Relaxed structures from a DFT study of these cases:
- TiCl4 adsorbed on a full inhibitor layer of butanethiol (bound by BuSH → C4H9S* + ½ H2; 5.7 per nm²) on bare Ru(0001)
- the reaction [C4H9S]* + TiCl4 → Cl* + [C4H9S]TiCl3 at a full inhibitor layer of butanethiol (bound by BuSH → C4H9S* + ½ H2; 5.7 per nm²) on bare Ru(0001)
- TiCl4 adsorbed on a full inhibitor layer of butanethiol (bound by BuSH → C4H9S* + ½ H2; 5.7 per nm²), less one molecule per cell, on bare Ru(0001)
- the reaction [C4H9S]* + TiCl4 → Cl* + [C4H9S]TiCl3 at a full inhibitor layer of butanethiol (bound by BuSH → C4H9S* + ½ H2; 5.7 per nm²), less one molecule per cell, on bare Ru(0001)
- the reaction TiCl4 → TiCl4* (between the inhibitors) at a full inhibitor layer of butanethiol (bound by BuSH → C4H9S* + ½ H2; 5.7 per nm²), less one molecule per cell, on bare Ru(0001)
- the reaction TiCl4 → TiCl3* + Cl* at a full inhibitor layer of butanethiol (bound by BuSH → C4H9S* + ½ H2; 5.7 per nm²), less one molecule per cell, on bare Ru(0001)

They can include metastable forms and reference structures, such as a clean host or a free molecule. Learned potentials proposed many of the starting structures, and made any amorphous part.

A slab (C36Cl4H81Ru100S9Ti), relaxed in r2SCAN+rVV10 with the first 50 atoms held:
231
Lattice="13.485 0 0 -6.7425 11.6784 0 0 0 32.5" pbc="T T F"
Ru 0 1.557 6
Ru 2.697 1.557 6
Ru 5.394 1.557 6
Ru 8.091 1.557 6
Ru 10.788 1.557 6
Ru -1.349 3.893 6
Ru 1.348 3.893 6
Ru 4.045 3.893 6
Ru 6.742 3.893 6
Ru 9.439 3.893 6
Ru -2.697 6.229 6
Ru 0 6.229 6
Ru 2.697 6.229 6
Ru 5.394 6.229 6
Ru 8.091 6.229 6
Ru -4.046 8.564 6
Ru -1.349 8.564 6
Ru 1.348 8.564 6
Ru 4.045 8.564 6
Ru 6.742 8.564 6
Ru -5.394 10.9 6
Ru -2.697 10.9 6
Ru 0 10.9 6
Ru 2.697 10.9 6
Ru 5.394 10.9 6
Ru 1.348 0.779 8.126
Ru 4.045 0.779 8.126
Ru 6.742 0.779 8.126
Ru 9.439 0.779 8.126
Ru 12.136 0.779 8.126
Ru 0 3.114 8.126
Ru 2.697 3.114 8.126
Ru 5.394 3.114 8.126
Ru 8.091 3.114 8.126
Ru 10.788 3.114 8.126
Ru -1.349 5.45 8.126
Ru 1.348 5.45 8.126
Ru 4.045 5.45 8.126
Ru 6.742 5.45 8.126
Ru 9.439 5.45 8.126
Ru -2.697 7.786 8.126
Ru 0 7.786 8.126
Ru 2.697 7.786 8.126
Ru 5.394 7.786 8.126
Ru 8.091 7.786 8.126
Ru -4.046 10.121 8.126
Ru -1.349 10.121 8.126
Ru 1.348 10.121 8.126
Ru 4.045 10.121 8.126
Ru 6.742 10.121 8.126
Ru 5.388 1.556 10.238
Ru 8.088 1.551 10.24
Ru 10.783 1.559 10.24
Ru -1.359 3.894 10.247
Ru 6.734 3.9 10.245
Ru -2.701 6.234 10.23
Ru -0.008 6.222 10.23
Ru 8.09 6.23 10.244
Ru -4.051 8.57 10.24
Ru -1.347 8.556 10.24
Ru 1.355 8.555 10.247
Ru 4.053 8.564 10.237
Ru -2.71 10.903 10.237
Ru 0.005 10.905 10.244
Ru 2.702 10.9 10.231
Ru 0.009 1.554 10.258
Ru 2.69 1.569 10.25
Ru 1.357 3.883 10.25
Ru 4.041 3.893 10.255
Ru 9.446 3.895 10.252
Ru 2.698 6.232 10.259
Ru 5.401 6.241 10.253
Ru 6.736 8.571 10.269
Ru -5.392 10.904 10.265
Ru 5.398 10.9 10.259
Ru 1.352 0.785 12.343
Ru 4.051 0.773 12.293
Ru 6.77 0.774 12.316
Ru 9.432 0.767 12.295
Ru 12.126 0.78 12.316
Ru -0.005 3.136 12.317
Ru 5.396 3.094 12.314
Ru 10.776 3.111 12.32
Ru 8.07 3.15 12.295
Ru -1.339 5.438 12.303
Ru 4.047 5.424 12.312
Ru 9.414 5.436 12.322
Ru 1.332 5.477 12.297
Ru 6.757 5.463 12.287
Ru -2.681 7.747 12.307
Ru 0.006 7.793 12.312
Ru 2.703 7.772 12.325
Ru 8.086 7.776 12.321
Ru -4.019 10.12 12.328
Ru -1.342 10.117 12.294
Ru 1.34 10.13 12.31
Ru 4.043 10.113 12.316
Ru 2.687 3.148 12.354
Ru 5.427 7.772 12.352
Ru 6.747 10.176 12.352
S 5.358 1.497 14.047
S -4.023 8.489 14.021
S 4.029 8.57 14.031
S 0.005 9.318 14.025
S 10.654 1.566 14.071
S -0.153 4.617 14.112
S 8.495 4.411 14.25
S 3.606 4.3 14.291
S -5.872 11.324 14.318
H 7.11 6.214 15.141
H 6.242 4.667 15.158
H 2.08 5.991 15.215
H -0.115 1.634 15.282
H -2.158 4.239 15.344
H 8.668 1.45 15.388
C 7.2 5.149 15.372
H 3.552 1.81 15.53
C -0.035 0.603 15.628
C 2.879 5.362 15.615
H 12.443 0.188 15.712
C 4.519 1.323 15.679
C 9.714 1.275 15.653
C -1.146 4.491 15.662
H 4.344 0.249 15.794
H 9.855 0.206 15.839
C -4.467 8.231 15.787
H 7.943 8.424 15.82
C 3.887 8.875 15.85
C 0.183 9.121 15.831
H 3.727 6.002 15.883
H -1.588 6.567 15.906
H 5.847 9.718 15.887
H 3.288 9.786 15.925
H 9.195 7.166 15.963
H 1.09 8.529 15.966
H -0.723 3.652 16.22
H -0.67 8.523 16.155
H -0.645 11.042 16.198
H 1.103 11.022 16.164
H 3.316 8.044 16.267
C -1.089 5.769 16.47
H 5.764 8.065 16.46
C 5.25 9.032 16.495
H -3.88 10.157 16.516
C 0.227 10.469 16.517
H 9.928 3.163 16.629
H 1.487 4.049 16.598
H -0.044 6.076 16.592
H 5.334 3.015 16.696
H -2.653 8.914 16.731
H 1.734 0.906 16.814
H 6.331 1.573 16.82
C 5.293 1.928 16.829
C 10.161 2.114 16.827
C 2.443 4.54 16.814
C 7.655 4.908 16.804
C -3.731 9.105 16.78
C 0.728 0.487 16.939
H 11.244 2.047 16.947
H 8.703 5.215 16.906
H 3.167 3.737 16.989
H 7.633 3.833 17.018
H -5.873 11.106 17.183
H 6.859 6.729 17.597
H 5.771 5.363 17.75
H -2.816 5.512 17.734
C -1.73 5.596 17.848
C 6.824 5.661 17.834
H -0.056 2.253 17.89
H 1.703 6.26 17.886
C 5.163 9.535 17.939
H 8.39 1.733 17.991
C 0.25 10.351 18.037
H 4.531 10.433 17.962
C 0.021 1.18 18.102
C 9.477 1.676 18.121
H 3.57 1.812 18.108
C 2.34 5.388 18.079
H 12.48 0.806 18.171
C 4.64 1.582 18.165
H 1.394 8.512 18.186
C -4.254 8.833 18.191
H 8.142 8.966 18.189
H 2.37 9.984 18.202
H 4.709 0.501 18.327
H 9.701 0.62 18.318
H -1.404 4.644 18.282
H 3.333 5.79 18.311
H 6.155 9.87 18.257
H -1.642 7.7 18.366
H -4.085 7.778 18.438
H -0.685 9.9 18.384
C 1.43 9.545 18.541
H 0.279 11.355 18.473
H 3.681 8.097 18.64
C -1.386 6.732 18.801
C 4.646 8.508 18.938
H -0.318 6.746 19.028
H 5.345 7.674 19.029
H -3.78 10.778 19.014
H 9.689 3.578 19.137
H 0.808 4.224 19.081
H 5.155 3.406 19.21
C 5.259 2.325 19.338
C 9.901 2.521 19.314
C 1.809 4.616 19.277
C 7.326 5.443 19.255
C -3.633 9.723 19.256
C 0.717 0.969 19.439
H 1.754 1.311 19.408
H 6.325 2.099 19.429
H 8.353 5.805 19.361
H -2.559 9.551 19.352
H 10.975 2.425 19.497
H 2.455 3.765 19.509
H 7.323 4.384 19.519
H 1.462 9.502 19.627
H -1.922 6.643 19.748
H -6.015 11.589 19.71
H 4.518 8.95 19.928
H 6.713 5.971 19.988
H 0.213 1.512 20.24
H 9.381 2.216 20.223
H 1.754 5.245 20.167
H -4.077 9.541 20.236
H 4.787 2.049 20.282
Cl -0.679 11 21.417
Cl 2.908 11.174 21.608
Cl 1.234 8.016 22.066
Ti 1.108 10.189 22.431
Cl 0.969 10.574 24.579

A slab (C36Cl4H81Ru100S9Ti), relaxed in r2SCAN+rVV10 with the first 50 atoms held:
231
Lattice="13.485 0 0 -6.7425 11.6784 0 0 0 32.5" pbc="T T F"
Ru 0 1.557 6
Ru 2.697 1.557 6
Ru 5.394 1.557 6
Ru 8.091 1.557 6
Ru 10.788 1.557 6
Ru -1.349 3.893 6
Ru 1.348 3.893 6
Ru 4.045 3.893 6
Ru 6.742 3.893 6
Ru 9.439 3.893 6
Ru -2.697 6.229 6
Ru 0 6.229 6
Ru 2.697 6.229 6
Ru 5.394 6.229 6
Ru 8.091 6.229 6
Ru -4.046 8.564 6
Ru -1.349 8.564 6
Ru 1.348 8.564 6
Ru 4.045 8.564 6
Ru 6.742 8.564 6
Ru -5.394 10.9 6
Ru -2.697 10.9 6
Ru 0 10.9 6
Ru 2.697 10.9 6
Ru 5.394 10.9 6
Ru 1.348 0.779 8.126
Ru 4.045 0.779 8.126
Ru 6.742 0.779 8.126
Ru 9.439 0.779 8.126
Ru 12.136 0.779 8.126
Ru 0 3.114 8.126
Ru 2.697 3.114 8.126
Ru 5.394 3.114 8.126
Ru 8.091 3.114 8.126
Ru 10.788 3.114 8.126
Ru -1.349 5.45 8.126
Ru 1.348 5.45 8.126
Ru 4.045 5.45 8.126
Ru 6.742 5.45 8.126
Ru 9.439 5.45 8.126
Ru -2.697 7.786 8.126
Ru 0 7.786 8.126
Ru 2.697 7.786 8.126
Ru 5.394 7.786 8.126
Ru 8.091 7.786 8.126
Ru -4.046 10.121 8.126
Ru -1.349 10.121 8.126
Ru 1.348 10.121 8.126
Ru 4.045 10.121 8.126
Ru 6.742 10.121 8.126
Ru 2.691 1.568 10.245
Ru 5.389 1.555 10.236
Ru 8.09 1.551 10.241
Ru 10.782 1.56 10.244
Ru -1.36 3.894 10.247
Ru 1.356 3.882 10.249
Ru 6.734 3.898 10.246
Ru -2.702 6.235 10.231
Ru -0.009 6.222 10.23
Ru 5.399 6.24 10.248
Ru 8.089 6.229 10.241
Ru -4.05 8.57 10.24
Ru -1.347 8.556 10.243
Ru 1.354 8.554 10.249
Ru 4.053 8.564 10.237
Ru -2.707 10.902 10.237
Ru 0.006 10.905 10.244
Ru 2.702 10.9 10.234
Ru 0.006 1.555 10.258
Ru 4.04 3.892 10.256
Ru 9.446 3.896 10.253
Ru 2.699 6.231 10.261
Ru 6.738 8.574 10.266
Ru -5.392 10.904 10.263
Ru 5.396 10.901 10.264
Ru 1.357 0.785 12.333
Ru 4.054 0.773 12.291
Ru 6.77 0.773 12.316
Ru 9.436 0.77 12.299
Ru 12.127 0.785 12.321
Ru -0.011 3.138 12.316
Ru 5.396 3.095 12.311
Ru 10.772 3.106 12.328
Ru 8.073 3.154 12.298
Ru -1.341 5.438 12.301
Ru 4.046 5.417 12.319
Ru 9.412 5.437 12.322
Ru 1.33 5.477 12.294
Ru 6.753 5.464 12.282
Ru -2.682 7.747 12.312
Ru 0.006 7.793 12.316
Ru 2.705 7.767 12.326
Ru 5.428 7.77 12.341
Ru 8.085 7.777 12.315
Ru -4.023 10.121 12.327
Ru -1.338 10.116 12.299
Ru 1.343 10.129 12.311
Ru 4.043 10.118 12.321
Ru 2.682 3.145 12.351
Ru 6.747 10.179 12.353
S 5.374 1.488 14.042
S -4.042 8.498 14.02
S 4.062 8.548 14.016
S 0.02 9.316 14.034
S 10.611 1.585 14.108
S -0.17 4.613 14.117
S 3.558 4.281 14.299
S 8.456 4.447 14.257
S -5.835 11.378 14.332
H 6.154 4.702 15.022
H 6.989 6.266 14.98
H 2.008 5.983 15.161
H 8.55 1.623 15.322
H 0.392 1.84 15.285
H -2.222 4.264 15.272
C 7.088 5.214 15.269
H 3.555 1.523 15.545
H 12.572 0.697 15.619
C 0.17 0.823 15.618
C 9.569 1.397 15.646
C -1.215 4.48 15.629
C 2.801 5.364 15.586
C 4.591 1.203 15.689
H 4.577 10.716 15.73
H 4.604 0.117 15.826
C -4.563 8.281 15.771
H 7.852 8.504 15.764
C 0.148 9.096 15.848
H 9.633 0.33 15.867
H 3.637 6.013 15.85
H -1.56 6.576 15.892
C 4.065 8.653 15.855
H 9.063 7.215 15.968
H 0.842 8.266 15.999
H 0.123 11.231 16.023
H 3.012 8.7 16.149
H -0.838 3.614 16.18
H 4.486 7.714 16.212
H -0.845 8.768 16.163
H 5.914 9.682 16.166
C 4.847 9.852 16.344
C -1.165 5.734 16.474
H -3.926 10.199 16.478
C 0.565 10.378 16.548
H 1.649 10.499 16.457
H 5.231 3.025 16.599
H 9.83 3.3 16.578
H 1.37 4.127 16.604
C 7.416 5.072 16.746
H -0.124 5.975 16.717
H -2.756 8.911 16.748
C 5.266 1.952 16.816
C 9.999 2.248 16.82
C 2.346 4.584 16.804
C -3.825 9.148 16.767
H 1.865 0.636 16.929
H 6.325 1.676 16.87
H 8.416 5.472 16.946
C 0.776 0.525 16.979
H 11.072 2.133 16.998
H 3.037 3.755 16.994
H 7.451 4.011 17.018
H -6.152 11.156 17.245
H 6.315 6.838 17.265
H 5.412 5.349 17.47
H -3.029 5.512 17.521
C 6.4 5.803 17.617
H 0.457 2.474 17.83
C -1.962 5.546 17.764
H 1.706 6.378 17.822
C 4.583 10.145 17.821
H 8.157 1.904 17.882
H 3.533 10.436 17.942
H 3.508 1.836 18.045
C 2.281 5.471 18.046
C 0.146 10.389 18.015
C 0.225 1.433 18.077
H 12.618 1.36 18.098
C 9.233 1.893 18.093
H -0.944 10.28 18.06
H 5.168 11.02 18.119
C 4.585 1.662 18.151
H -1.726 4.566 18.193
C -4.382 8.927 18.171
H 8.028 9.141 18.158
H 3.294 5.817 18.283
H 4.699 0.6 18.388
H 9.472 0.867 18.395
H -1.83 7.623 18.377
H -4.287 7.866 18.43
H 0.65 8.312 18.411
H 0.373 11.367 18.45
H 4.264 8.116 18.55
H 5.938 8.663 18.64
C -1.69 6.626 18.799
C 4.899 8.983 18.752
C 0.805 9.3 18.848
H 1.883 9.459 18.931
H 9.269 3.875 18.969
H -3.784 10.841 18.981
H 4.936 3.571 19.108
H 0.653 4.462 19.066
C 6.77 5.794 19.094
C 9.537 2.85 19.237
H -0.663 6.566 19.163
C -3.708 9.782 19.233
C 5.126 2.511 19.29
C 1.686 4.767 19.256
H 7.705 6.334 19.262
H -2.648 9.536 19.332
H 6.206 2.378 19.403
C 0.77 1.095 19.458
H 1.857 1.197 19.494
H 10.601 2.836 19.486
H 2.253 3.866 19.503
H 6.908 4.776 19.461
H 0.524 0.066 19.732
H 5.999 6.269 19.704
H -2.353 6.532 19.662
H 4.746 9.263 19.794
H 0.403 9.278 19.861
H 8.986 2.578 20.138
H 1.687 5.413 20.136
H 0.347 1.749 20.223
H 4.663 2.246 20.243
H -4.171 9.639 20.211
Cl 11.084 0.192 21.008
Cl 7.512 0.253 21.346
Cl 2.623 8.901 22.032
Ti 2.638 11.099 22.185
Cl 9.587 0.035 24.276

A slab (C36Cl4H81Ru100S9Ti, net moment 0.4 μB), relaxed in r2SCAN+rVV10 with the first 50 atoms held:
231
Lattice="13.485 0 0 -6.7425 11.6784 0 0 0 32.5" pbc="T T F"
Ru 0 1.557 6
Ru 2.697 1.557 6
Ru 5.394 1.557 6
Ru 8.091 1.557 6
Ru 10.788 1.557 6
Ru -1.349 3.893 6
Ru 1.348 3.893 6
Ru 4.045 3.893 6
Ru 6.742 3.893 6
Ru 9.439 3.893 6
Ru -2.697 6.229 6
Ru 0 6.229 6
Ru 2.697 6.229 6
Ru 5.394 6.229 6
Ru 8.091 6.229 6
Ru -4.046 8.564 6
Ru -1.349 8.564 6
Ru 1.348 8.564 6
Ru 4.045 8.564 6
Ru 6.742 8.564 6
Ru -5.394 10.9 6
Ru -2.697 10.9 6
Ru 0 10.9 6
Ru 2.697 10.9 6
Ru 5.394 10.9 6
Ru 1.348 0.779 8.126
Ru 4.045 0.779 8.126
Ru 6.742 0.779 8.126
Ru 9.439 0.779 8.126
Ru 12.136 0.779 8.126
Ru 0 3.114 8.126
Ru 2.697 3.114 8.126
Ru 5.394 3.114 8.126
Ru 8.091 3.114 8.126
Ru 10.788 3.114 8.126
Ru -1.349 5.45 8.126
Ru 1.348 5.45 8.126
Ru 4.045 5.45 8.126
Ru 6.742 5.45 8.126
Ru 9.439 5.45 8.126
Ru -2.697 7.786 8.126
Ru 0 7.786 8.126
Ru 2.697 7.786 8.126
Ru 5.394 7.786 8.126
Ru 8.091 7.786 8.126
Ru -4.046 10.121 8.126
Ru -1.349 10.121 8.126
Ru 1.348 10.121 8.126
Ru 4.045 10.121 8.126
Ru 6.742 10.121 8.126
Ru 2.69 1.569 10.25
Ru 5.388 1.556 10.238
Ru 8.088 1.551 10.24
Ru 10.783 1.559 10.24
Ru -1.359 3.894 10.247
Ru 6.734 3.9 10.245
Ru -2.701 6.234 10.23
Ru -0.009 6.221 10.23
Ru 8.09 6.23 10.244
Ru -4.051 8.57 10.24
Ru -1.347 8.556 10.24
Ru 1.355 8.555 10.247
Ru 4.052 8.565 10.237
Ru -2.71 10.903 10.236
Ru 0.004 10.905 10.243
Ru 2.702 10.9 10.231
Ru 0.009 1.554 10.258
Ru 1.357 3.883 10.25
Ru 4.041 3.893 10.255
Ru 9.446 3.895 10.252
Ru 2.697 6.231 10.259
Ru 5.401 6.241 10.252
Ru 6.736 8.571 10.269
Ru -5.392 10.904 10.265
Ru 5.397 10.9 10.259
Ru 1.352 0.786 12.343
Ru 4.051 0.773 12.293
Ru 6.769 0.774 12.316
Ru 9.432 0.767 12.295
Ru 12.126 0.781 12.317
Ru -0.005 3.137 12.317
Ru 5.395 3.094 12.314
Ru 10.775 3.111 12.32
Ru 8.07 3.15 12.295
Ru -1.339 5.438 12.303
Ru 4.047 5.424 12.312
Ru 9.413 5.437 12.322
Ru 1.331 5.477 12.298
Ru 6.757 5.462 12.287
Ru -2.681 7.748 12.307
Ru 0.005 7.793 12.312
Ru 2.703 7.772 12.326
Ru 8.086 7.776 12.32
Ru -4.02 10.121 12.328
Ru -1.342 10.117 12.294
Ru 1.339 10.13 12.31
Ru 4.043 10.113 12.316
Ru 2.687 3.148 12.354
Ru 5.426 7.772 12.352
Ru 6.747 10.176 12.351
S 5.358 1.497 14.046
S -4.025 8.489 14.021
S 4.029 8.57 14.032
S 0.006 9.317 14.025
S 10.653 1.565 14.071
S -0.153 4.617 14.112
S 8.494 4.413 14.248
S 3.606 4.3 14.291
S -5.874 11.325 14.317
H 7.11 6.215 15.142
H 6.242 4.669 15.159
H 2.081 5.99 15.219
H -0.118 1.633 15.284
H -2.157 4.24 15.346
H 8.67 1.447 15.391
C 7.201 5.15 15.372
H 3.556 1.81 15.533
C -0.038 0.601 15.63
C 2.88 5.36 15.617
H 12.44 0.186 15.713
C 4.524 1.323 15.681
C 9.717 1.274 15.655
C -1.144 4.492 15.663
H 4.349 0.25 15.796
H 9.859 0.206 15.842
C -4.466 8.233 15.788
H 7.944 8.426 15.823
C 0.187 9.119 15.829
H 3.728 5.999 15.886
H -1.584 6.568 15.907
C 3.889 8.874 15.851
H 5.848 9.717 15.889
H 3.289 9.785 15.927
H 9.197 7.168 15.965
H 1.094 8.526 15.963
H -0.721 3.652 16.22
H -0.667 8.521 16.154
H -0.639 11.041 16.196
H 1.11 11.018 16.167
H 3.317 8.043 16.267
C -1.086 5.77 16.471
H 5.765 8.063 16.46
C 5.251 9.03 16.496
H -3.878 10.16 16.517
C 0.231 10.466 16.517
H 9.93 3.165 16.628
H 1.487 4.046 16.598
H -0.041 6.075 16.594
H 5.338 3.016 16.699
H -2.651 8.917 16.731
H 1.731 0.901 16.816
H 6.336 1.574 16.821
C 5.298 1.928 16.831
C 10.163 2.116 16.827
C 2.444 4.537 16.815
C 7.656 4.908 16.804
C -3.729 9.107 16.78
C 0.725 0.483 16.94
H 11.246 2.048 16.947
H 8.704 5.215 16.905
H 3.168 3.733 16.989
H 7.635 3.833 17.017
H -5.878 11.102 17.183
H 6.86 6.728 17.598
H 5.772 5.361 17.749
H -2.815 5.516 17.734
C -1.728 5.598 17.849
C 6.825 5.659 17.834
H -0.058 2.25 17.891
H 1.705 6.256 17.888
C 5.163 9.532 17.941
H 8.391 1.738 17.992
C 0.249 10.346 18.037
H 4.531 10.428 17.964
C 0.019 1.176 18.103
C 9.479 1.68 18.122
H 3.574 1.809 18.109
C 2.341 5.384 18.081
H 12.477 0.803 18.173
C 4.645 1.58 18.166
H 1.39 8.503 18.184
C -4.251 8.835 18.191
H 8.145 8.967 18.189
H 2.368 9.974 18.21
H 4.714 0.499 18.327
H 9.702 0.625 18.322
H -1.404 4.646 18.284
H 3.335 5.785 18.314
H 6.155 9.867 18.259
H -1.638 7.702 18.366
H -4.081 7.781 18.438
H -0.688 9.896 18.38
C 1.426 9.535 18.543
H 0.279 11.348 18.475
H 3.683 8.091 18.64
C -1.383 6.734 18.802
C 4.648 8.502 18.938
H -0.315 6.747 19.028
H 5.348 7.67 19.029
H -3.78 10.78 19.015
H 9.692 3.585 19.131
H 0.807 4.221 19.081
H 5.156 3.404 19.214
C 5.262 2.323 19.34
C 9.904 2.529 19.312
C 1.809 4.611 19.278
C 7.327 5.441 19.255
C -3.632 9.726 19.256
C 0.714 0.964 19.44
H 1.751 1.307 19.409
H 6.329 2.098 19.431
H 8.354 5.802 19.361
H -2.558 9.556 19.353
H 10.978 2.433 19.495
H 2.454 3.759 19.509
H 7.324 4.382 19.518
H 1.453 9.489 19.629
H -1.918 6.647 19.749
H -6.019 11.584 19.71
H 4.518 8.944 19.927
H 6.714 5.967 19.988
H 0.209 1.507 20.241
H 9.386 2.227 20.222
H 1.754 5.239 20.168
H -4.077 9.543 20.236
H 4.791 2.044 20.284
Cl -0.653 11.01 21.403
Cl 2.916 11.191 21.558
Cl 1.263 8 22.072
Ti 1.136 10.185 22.422
Cl 1.015 10.526 24.585

A slab (C36Cl4H81Ru100S9Ti), relaxed in r2SCAN+rVV10 with the first 50 atoms held:
231
Lattice="13.485 0 0 -6.7425 11.6784 0 0 0 32.5" pbc="T T F"
Ru 0 1.557 6
Ru 2.697 1.557 6
Ru 5.394 1.557 6
Ru 8.091 1.557 6
Ru 10.788 1.557 6
Ru -1.349 3.893 6
Ru 1.348 3.893 6
Ru 4.045 3.893 6
Ru 6.742 3.893 6
Ru 9.439 3.893 6
Ru -2.697 6.229 6
Ru 0 6.229 6
Ru 2.697 6.229 6
Ru 5.394 6.229 6
Ru 8.091 6.229 6
Ru -4.046 8.564 6
Ru -1.349 8.564 6
Ru 1.348 8.564 6
Ru 4.045 8.564 6
Ru 6.742 8.564 6
Ru -5.394 10.9 6
Ru -2.697 10.9 6
Ru 0 10.9 6
Ru 2.697 10.9 6
Ru 5.394 10.9 6
Ru 1.348 0.779 8.126
Ru 4.045 0.779 8.126
Ru 6.742 0.779 8.126
Ru 9.439 0.779 8.126
Ru 12.136 0.779 8.126
Ru 0 3.114 8.126
Ru 2.697 3.114 8.126
Ru 5.394 3.114 8.126
Ru 8.091 3.114 8.126
Ru 10.788 3.114 8.126
Ru -1.349 5.45 8.126
Ru 1.348 5.45 8.126
Ru 4.045 5.45 8.126
Ru 6.742 5.45 8.126
Ru 9.439 5.45 8.126
Ru -2.697 7.786 8.126
Ru 0 7.786 8.126
Ru 2.697 7.786 8.126
Ru 5.394 7.786 8.126
Ru 8.091 7.786 8.126
Ru -4.046 10.121 8.126
Ru -1.349 10.121 8.126
Ru 1.348 10.121 8.126
Ru 4.045 10.121 8.126
Ru 6.742 10.121 8.126
Ru 2.708 1.554 10.247
Ru 8.081 1.564 10.217
Ru 10.799 1.555 10.216
Ru 1.339 3.879 10.246
Ru 4.054 3.891 10.244
Ru -0.011 6.223 10.211
Ru 2.696 6.236 10.229
Ru 5.396 6.237 10.223
Ru 8.088 6.219 10.227
Ru -4.03 8.552 10.232
Ru -1.357 8.559 10.219
Ru 1.356 8.561 10.237
Ru 4.051 8.562 10.232
Ru 6.733 8.567 10.242
Ru -5.38 10.905 10.243
Ru 2.702 10.9 10.236
Ru 5.401 1.541 10.271
Ru 0.005 1.557 10.27
Ru -1.348 3.881 10.266
Ru 6.728 3.892 10.253
Ru 9.445 3.887 10.257
Ru -2.696 6.26 10.282
Ru -2.673 10.876 10.279
Ru -0.016 10.9 10.288
Ru 5.397 10.921 10.276
Ru 9.465 0.778 12.238
Ru 1.364 0.765 12.305
Ru 4.042 0.78 12.349
Ru 2.685 3.119 12.303
Ru 5.365 3.089 12.342
Ru 10.793 3.124 12.307
Ru 8.064 3.167 12.31
Ru -1.319 5.415 12.326
Ru 4.037 5.43 12.281
Ru 9.447 5.447 12.299
Ru 1.373 5.483 12.276
Ru 6.756 5.453 12.297
Ru 0.027 7.765 12.251
Ru 2.701 7.791 12.313
Ru 5.421 7.757 12.318
Ru 8.056 7.776 12.26
Ru -4.043 10.125 12.308
Ru 1.363 10.117 12.309
Ru 4.042 10.093 12.304
Ru 6.762 10.107 12.29
Ru 6.784 0.794 12.396
Ru -0.05 3.161 12.364
Ru -1.327 10.153 12.425
Ru 12.216 0.745 12.519
Ru -2.702 7.734 12.588
S 10.658 1.426 14.049
S 2.686 4.809 14.035
S -4.344 8.566 14.035
S 7.987 4.724 14.118
S -1.086 8.387 14.075
S 4.079 8.551 14.053
S 0.254 0.123 14.205
S 4.626 1.836 14.328
S -0.63 4.466 14.363
Cl 7.569 1.47 14.577
Cl 1.267 10.107 14.73
Ti -0.796 11.479 14.845
H 2.792 2.897 15.423
H 10.875 3.422 15.401
H 6.162 3.936 15.429
H -2.668 5.17 15.391
H 0.239 6.972 15.406
H 3.033 11.372 15.355
H 0.907 2.022 15.524
C 10.545 0.422 15.602
C -2.017 4.316 15.593
C 6.901 4.715 15.628
H 6.403 5.687 15.611
H 3.004 6.544 15.566
H 7.824 7.475 15.65
C 0.191 1.225 15.711
H -0.801 1.671 15.722
C 3.491 2.131 15.74
C 3.035 5.467 15.715
C -0.626 7.56 15.712
H 4.768 11.599 15.673
H 2.959 1.19 15.842
C 8.605 8.225 15.774
Cl -2.771 10.715 15.82
H 4.069 5.173 15.91
H -1.468 6.888 15.859
C 4.02 8.748 15.917
H 6.035 8.102 16.006
H 8.16 9.176 16.082
H 4.085 9.82 16.075
H 3.02 8.432 16.218
H -3.521 6.732 16.427
H 1.095 5.38 16.612
C 5.148 8.039 16.638
H -2.934 8.38 16.645
H 9.221 1.662 16.738
C -3.811 7.742 16.726
C 2.105 5.036 16.83
H 4.92 6.978 16.757
C 10.183 1.159 16.866
H 5.324 2.228 16.882
H 8.027 3.45 16.939
H 2.044 3.947 16.897
C 7.676 4.487 16.907
H 8.565 5.122 16.909
C -0.365 8.42 16.929
H 0.63 8.866 16.87
H 1.532 0.119 16.981
C 0.483 0.434 16.971
C 4.268 2.482 17.006
C -1.451 4.337 17.005
H -1.057 9.26 16.979
H 6.634 11.19 16.959
H 10.929 1.923 17.095
H -0.791 5.199 17.121
Cl 6.651 0.074 17.175
H -0.816 3.46 17.157
H 4.223 3.559 17.177
H 5.715 9.719 17.836
H 2.62 11.072 17.761
C 10.075 0.179 18.033
H 10.24 3.604 17.968
H -3.08 5.334 17.977
C 5.466 8.667 17.997
H 3.851 0.675 18.067
H 5.94 4.168 18.132
C -2.517 4.406 18.096
C 6.838 4.785 18.149
H 6.497 5.827 18.111
C 0.156 1.218 18.242
H 12.575 1.464 18.245
C 3.765 1.751 18.246
H 0.683 2.178 18.226
C 2.589 5.6 18.165
H 2.433 6.684 18.172
H 0.191 6.767 18.203
C -0.479 7.629 18.229
C -4.293 7.751 18.179
H -5.114 9.766 18.204
H 4.304 11.374 18.192
H 3.673 5.453 18.25
H -1.492 7.226 18.323
H 8.233 7.228 18.252
H 2.702 1.966 18.392
H 6.375 8.205 18.391
H 3.412 8.953 18.669
H -3.44 9.664 18.729
H -3.592 7.172 18.788
C -4.406 9.153 18.761
C 4.363 8.567 19.043
H 8.612 1.268 19.178
C 9.613 0.852 19.316
H 0.819 5.039 19.292
H 5.606 1.888 19.364
H 2.153 3.901 19.434
C 7.593 4.534 19.446
C 1.904 4.962 19.366
H 4.208 7.533 19.355
C -0.146 8.495 19.437
H 0.881 8.866 19.377
C 0.498 0.462 19.518
C 4.548 2.127 19.495
H 7.937 3.498 19.5
C -1.937 4.352 19.503
H 8.471 5.179 19.527
H -0.799 9.369 19.482
H 1.564 0.226 19.565
H 10.287 1.663 19.609
H -1.308 3.468 19.64
H 6.691 11.197 19.574
H 4.466 3.196 19.715
H -1.321 5.23 19.712
H -4.745 9.123 19.799
H 4.622 9.146 19.932
H 9.566 0.14 20.143
H 10.756 4.317 20.254
H 6.959 4.719 20.315
H 2.211 5.438 20.299
H 0.242 1.049 20.402
H 4.187 1.581 20.37
H -0.25 7.936 20.37
